Relaxed crystal structures

BaVO2 (P4/mmm), relaxed in r2SCAN+U:
{"group": "P4/mmm", "cell": {"a": 4.025, "c": 3.887}, "sites": [["Ba", "1d", 0.5, 0.5, 0.5], ["V", "1a", 0, 0, 0], ["O", "2f", 0, 0.5, 0]]}
